Relaxed structures: Pnma CaZrO3(010) on Amm2 BaTiO3(100)

1 cell of CaZrO3(010) on 2 of BaTiO3(100), with [001] along [010]; the film is strained by +1.7% and −1.4% in the plane and +0.0% along its normal. The learned potential PET-MAD placed the film on the substrate, for up to three pairs of terminations. DFT then relaxed up to 6 Å on each side of the interface, with the rest of the substrate held and the rest of the film rigid, and the same atoms of each slab alone.

The interface (10 Ba, 10 Ca, 60 O, 10 Ti and 10 Zr atoms), relaxed in r2SCAN+rVV10:
100
Lattice="-4.0028 4.0134 0 -4.024 -4.0134 0 0 0 51.2" pbc="T T F"
O -5.97 -1.949 6.615
O -1.956 -1.949 6.615
Ba -8.022 -0.003 6.662
Ba -4.009 -0.003 6.662
O -3.953 -1.967 8.521
O -5.979 0.068 8.521
O -1.966 0.068 8.521
Ti -6.043 1.973 8.507
O -3.942 2.046 8.521
Ti -2.029 1.973 8.507
O -5.971 -1.951 10.55
O -1.958 -1.951 10.55
Ba -8.021 0.003 10.558
Ba -4.007 0.003 10.558
O -3.937 -1.958 12.52
Ti -2.053 -2.048 12.52
O -5.971 0.081 12.52
O -1.958 0.081 12.52
Ti -2.043 1.965 12.52
O -3.927 2.055 12.52
Ba -4.019 -4.008 14.505
O -5.97 -1.952 14.505
O -1.957 -1.952 14.505
Ba -4.008 0.005 14.505
O -3.937 -1.958 16.491
Ti -2.053 -2.048 16.491
O -5.971 0.081 16.491
O -1.958 0.081 16.491
Ti -2.043 1.965 16.491
O -3.927 2.055 16.491
Ba -4.019 -4.008 18.477
O -5.97 -1.952 18.477
O -1.957 -1.952 18.477
Ba -4.008 0.005 18.477
O -3.932 -1.954 20.441
O -1.954 0.086 20.441
Ti -2.07 -2.052 20.467
O -5.972 0.092 20.486
Ti -2.047 1.949 20.467
O -3.915 2.055 20.486
O -5.912 -2.005 22.446
O -2.011 -1.895 22.446
Ba -4.007 -0.008 22.432
Ba -0.008 0.007 22.432
O -5.936 0.078 24.304
O -3.929 2.091 24.302
Ti -2.107 1.962 24.45
Ti -6.06 1.902 24.45
O -3.92 -2.002 24.642
O -2.001 0.098 24.64
Ca -4.175 -0.122 26.202
Ca -4.123 3.854 26.198
O -6.185 -1.551 26.294
O -5.557 1.848 26.294
O -4.026 -2.561 27.892
O -2.563 -0.006 27.894
Zr -2.046 -1.978 28.314
Zr -1.972 1.971 28.314
O -5.634 -0.02 28.707
O -4.026 2.392 28.711
O -2.625 -1.744 30.294
Ca -7.792 0.125 30.261
Ca -3.887 0.233 30.258
O -1.739 1.392 30.294
O -5.62 -0.011 31.831
O -4.016 2.406 31.837
Zr -6.023 1.997 32.285
Zr -2.009 1.998 32.285
O -4.025 -2.422 32.733
O -2.423 -0.007 32.738
O -6.299 -1.412 34.283
Ca -4.172 -0.231 34.283
Ca -0.242 -0.157 34.282
O -5.433 1.727 34.283
O -4.025 -2.424 35.832
O -2.422 -0.008 35.829
Zr -2.02 -2.015 36.282
Zr -2.007 1.997 36.283
O -5.622 -0.012 36.736
O -4.016 2.402 36.733
O -2.61 -1.746 38.281
Ca -7.795 0.137 38.28
Ca -3.869 0.215 38.281
O -1.741 1.393 38.281
O -5.62 -0.011 39.826
O -4.016 2.406 39.832
Zr -6.015 -2.009 40.266
Zr -2.008 -2.001 40.268
O -4.018 -2.411 40.746
O -2.41 -0.001 40.747
O -6.312 -1.415 42.273
O -5.418 1.714 42.274
Ca -4.083 -0.252 42.398
Ca -0.249 -0.073 42.397
O -3.973 -2.24 43.839
O -2.231 0.039 43.836
Zr -5.933 1.91 44.184
Zr -2.093 2.084 44.183
O -5.543 0.003 44.593
O -3.998 2.475 44.598

The strained slab of Pnma CaZrO3(010) alone (10 Ca, 30 O and 10 Zr atoms), relaxed in r2SCAN+rVV10:
50
Lattice="-4.0028 4.0134 0 -4.024 -4.0134 0 0 0 32" pbc="T T F"
O -6.2 -1.437 6.866
O -5.442 1.827 6.866
Ca -4.365 -0.103 7.05
Ca -4.104 3.658 7.051
O -4.016 -2.517 8.408
O -2.511 0 8.405
Zr -2.046 -2.008 8.803
Zr -1.999 1.969 8.803
O -5.52 0.001 9.212
O -4.001 2.502 9.214
O -2.606 -1.755 10.836
Ca -7.811 0.146 10.846
Ca -3.863 0.212 10.845
O -1.749 1.408 10.837
O -5.619 -0.011 12.372
O -4.015 2.405 12.378
Zr -6.022 1.996 12.826
Zr -2.008 1.998 12.826
O -4.024 -2.423 13.275
O -2.422 -0.007 13.279
O -6.298 -1.413 14.825
Ca -4.171 -0.232 14.825
Ca -0.241 -0.157 14.823
O -5.432 1.726 14.825
O -4.024 -2.425 16.373
O -2.421 -0.008 16.37
Zr -6.022 1.998 16.823
Zr -2.006 1.996 16.824
O -5.62 -0.013 17.277
O -4.015 2.401 17.274
O -2.608 -1.747 18.822
Ca -7.794 0.136 18.821
Ca -3.868 0.214 18.822
O -1.74 1.393 18.823
O -5.619 -0.011 20.367
O -4.015 2.405 20.373
Zr -6.014 -2.009 20.807
Zr -2.007 -2.001 20.809
O -4.016 -2.412 21.287
O -2.409 -0.002 21.288
O -6.311 -1.416 22.814
O -5.417 1.714 22.815
Ca -4.082 -0.253 22.939
Ca -0.248 -0.073 22.938
O -3.972 -2.241 24.38
O -2.23 0.038 24.377
Zr -5.932 1.91 24.725
Zr -2.092 2.083 24.724
O -5.542 0.002 25.134
O -3.997 2.475 25.139

The interface (10 Ba, 10 Ca, 60 O, 10 Ti and 10 Zr atoms), relaxed in r2SCAN+rVV10:
100
Lattice="-4.0028 4.0134 0 -4.024 -4.0134 0 0 0 51.2" pbc="T T F"
O -3.867 -1.916 6.596
O -5.926 0.146 6.597
O -1.912 0.146 6.597
O -3.857 2.097 6.596
Ti -6.071 1.95 6.717
Ti -2.057 1.95 6.717
Ba -8.018 0.006 8.514
Ba -4.005 0.006 8.514
O -5.963 -1.945 8.596
O -5.952 2.068 8.596
Ti -2.073 -2.066 10.599
O -3.916 -1.949 10.582
O -5.96 0.1 10.583
O -1.947 0.1 10.583
Ti -2.062 1.947 10.599
O -3.906 2.064 10.582
Ba -4.019 -4.008 12.563
O -5.97 -1.952 12.563
O -1.957 -1.952 12.563
Ba -4.008 0.005 12.563
O -3.937 -1.958 14.549
Ti -2.053 -2.048 14.549
O -5.971 0.081 14.549
O -1.958 0.081 14.549
Ti -2.043 1.965 14.549
O -3.927 2.055 14.549
Ba -4.019 -4.008 16.535
O -5.97 -1.952 16.535
O -1.957 -1.952 16.535
Ba -4.008 0.005 16.535
O -3.937 -1.958 18.521
Ti -2.053 -2.048 18.521
O -5.971 0.081 18.521
O -1.958 0.081 18.521
Ti -2.043 1.965 18.521
O -3.927 2.055 18.521
Ba -4.024 -4.006 20.496
O -5.961 -1.956 20.502
O -1.962 -1.942 20.502
Ba -4.006 0 20.496
O -3.925 -1.948 22.519
O -5.99 0.084 22.46
O -1.948 0.095 22.519
Ti -6.055 1.946 22.497
O -3.926 2.037 22.459
Ti -2.062 1.966 22.497
Ba -4.022 -4.002 24.437
Ba -4.003 0.002 24.437
O -6.03 -1.875 24.474
O -5.883 2.003 24.474
O -3.954 -2.414 26.461
O -2.416 0.068 26.462
Zr -5.917 -1.957 26.67
Zr -1.963 -1.897 26.67
O -5.569 0.064 26.971
O -3.945 2.46 26.97
Ca -7.759 0.234 28.6
Ca -3.782 0.269 28.602
O -2.476 -1.692 28.664
O -1.69 1.544 28.663
O -5.495 0.08 30.199
O -3.929 2.533 30.195
Zr -5.959 -1.917 30.66
Zr -5.926 2.076 30.661
O -3.936 -2.326 31.101
O -2.331 0.086 31.1
O -6.212 -1.324 32.648
Ca -4.079 -0.147 32.648
Ca -0.143 -0.059 32.648
O -5.33 1.829 32.649
O -3.937 -2.323 34.193
O -2.333 0.094 34.2
Zr -5.943 -1.914 34.648
Zr -1.931 -1.915 34.647
O -5.532 0.089 35.096
O -3.928 2.507 35.1
O -2.534 -1.647 36.646
Ca -7.723 0.242 36.646
Ca -3.784 0.326 36.645
O -1.651 1.509 36.646
O -5.531 0.089 38.194
O -3.927 2.506 38.191
Zr -5.945 -1.914 38.644
Zr -1.93 -1.917 38.646
O -3.935 -2.321 39.099
O -2.329 0.094 39.095
O -6.201 -1.323 40.627
Ca -4.094 -0.126 40.621
Ca -0.135 -0.07 40.622
O -5.342 1.84 40.627
O -3.957 -2.436 42.263
O -2.445 0.074 42.262
Zr -5.957 -1.894 42.668
Zr -5.911 2.085 42.669
O -5.452 0.075 43.062
O -3.942 2.589 43.061
Ca -3.856 -3.583 44.422
Ca -3.594 0.174 44.421
O -2.513 -1.753 44.609
O -1.76 1.516 44.609

The strained slab of Pnma CaZrO3(010) alone (10 Ca, 30 O and 10 Zr atoms), relaxed in r2SCAN+rVV10:
50
Lattice="-4.0028 4.0134 0 -4.024 -4.0134 0 0 0 32" pbc="T T F"
O -2.386 0.078 6.849
O -3.946 -2.382 6.852
Zr -5.851 -2.006 7.282
Zr -2.015 -1.827 7.282
O -5.728 0.041 7.629
O -3.97 2.302 7.628
Ca -7.687 0.141 9.052
Ca -3.877 0.344 9.054
O -2.527 -1.619 9.19
O -1.621 1.494 9.189
O -5.553 0.088 10.711
O -3.924 2.479 10.706
Zr -5.952 -1.926 11.199
Zr -1.935 -1.927 11.2
O -3.931 -2.271 11.678
O -2.277 0.093 11.677
O -6.21 -1.32 13.176
Ca -4.077 -0.142 13.175
Ca -0.141 -0.054 13.176
O -5.328 1.833 13.176
O -3.935 -2.318 14.721
O -2.331 0.098 14.727
Zr -5.941 -1.91 15.175
Zr -1.929 -1.911 15.174
O -5.53 0.094 15.623
O -3.926 2.512 15.627
O -2.532 -1.643 17.173
Ca -7.721 0.247 17.173
Ca -3.782 0.331 17.172
O -1.649 1.513 17.173
O -5.529 0.094 18.722
O -3.925 2.511 18.718
Zr -5.943 -1.909 19.172
Zr -1.928 -1.912 19.173
O -3.933 -2.317 19.626
O -2.327 0.098 19.622
Ca -4.092 -0.122 21.148
Ca -0.133 -0.065 21.149
O -6.199 -1.319 21.155
O -5.34 1.844 21.155
O -3.955 -2.431 22.79
O -2.443 0.079 22.789
Zr -5.955 -1.889 23.196
Zr -5.909 2.09 23.196
O -5.45 0.079 23.589
O -3.94 2.593 23.588
Ca -3.854 -3.579 24.95
Ca -3.592 0.179 24.948
O -2.511 -1.749 25.136
O -1.758 1.521 25.136

The interface (10 Ba, 10 Ca, 60 O, 10 Ti and 10 Zr atoms), relaxed in r2SCAN+rVV10:
100
Lattice="-4.0028 4.0134 0 -4.024 -4.0134 0 0 0 51.2" pbc="T T F"
O -5.97 -1.949 6.556
O -1.956 -1.949 6.556
Ba -8.022 -0.003 6.603
Ba -4.009 -0.003 6.603
Ti -6.043 1.973 8.448
Ti -2.029 1.973 8.448
O -3.953 -1.967 8.463
O -5.979 0.068 8.463
O -1.966 0.068 8.463
O -3.942 2.046 8.463
O -5.971 -1.951 10.491
O -1.958 -1.951 10.491
Ba -8.021 0.003 10.499
Ba -4.007 0.003 10.499
O -3.937 -1.958 12.461
Ti -2.053 -2.048 12.461
O -5.971 0.081 12.461
O -1.958 0.081 12.461
Ti -2.043 1.965 12.461
O -3.927 2.055 12.461
Ba -4.019 -4.008 14.447
O -5.97 -1.952 14.447
O -1.957 -1.952 14.447
Ba -4.008 0.005 14.447
O -3.937 -1.958 16.433
Ti -2.053 -2.048 16.433
O -5.971 0.081 16.433
O -1.958 0.081 16.433
Ti -2.043 1.965 16.433
O -3.927 2.055 16.433
Ba -4.019 -4.008 18.418
O -5.97 -1.952 18.418
O -1.957 -1.952 18.418
Ba -4.008 0.005 18.418
O -3.928 -1.953 20.411
O -5.965 0.096 20.4
O -1.952 0.096 20.391
Ti -6.065 1.95 20.403
Ti -2.051 1.949 20.393
O -3.916 2.06 20.414
O -5.971 -1.939 22.379
O -1.968 -1.92 22.388
Ba -8.009 -0.011 22.413
Ba -3.987 -0.013 22.419
O -5.984 0.142 24.218
O -1.959 0.137 24.286
Ti -5.98 1.881 24.345
Ti -1.975 1.888 24.32
O -3.967 -1.904 24.526
O -3.984 2.125 24.499
O -5.989 -1.678 26.223
O -1.958 -1.938 26.392
Zr -4.01 -1.591 26.694
Zr -3.96 2.408 26.696
O -3.658 0.316 26.922
O -3.976 -3.661 27.28
O -4.731 -1.429 28.705
Ca -5.956 0.519 28.718
Ca -1.982 0.613 28.66
O -3.908 2.04 28.728
O -2.153 -1.11 30.199
O -3.613 -3.579 30.367
Zr -4.14 -1.603 30.704
Zr -4.16 2.464 30.719
O -4.57 0.438 31.102
O -2.134 2.007 31.134
O -3.565 -1.813 32.703
Ca -6.317 0.225 32.702
Ca -2.381 0.312 32.702
O -4.426 3.061 32.702
O -2.151 2.062 34.247
O -4.572 0.465 34.254
Zr -4.17 -1.544 34.701
Zr -4.158 2.47 34.702
O -3.768 -3.553 35.15
O -2.164 -1.135 35.154
O -4.772 -1.276 36.7
Ca -1.935 0.614 36.7
Ca -6.022 0.698 36.698
O -3.889 1.88 36.7
O -3.766 -3.553 38.248
O -2.163 -1.136 38.245
Zr -4.168 -1.545 38.7
Zr -4.159 2.471 38.698
O -4.568 0.465 39.149
O -2.15 2.064 39.153
O -3.577 -1.802 40.681
Ca -6.332 0.245 40.675
Ca -2.373 0.302 40.676
O -4.415 3.061 40.681
O -4.684 0.445 42.316
O -2.171 1.949 42.317
Zr -4.146 -1.557 42.723
Zr -4.171 2.491 42.722
O -3.687 -3.567 43.116
O -2.177 -1.053 43.115
Ca -5.832 0.546 44.475
Ca -2.071 0.801 44.476
O -4.751 -1.382 44.663
O -3.998 1.888 44.663
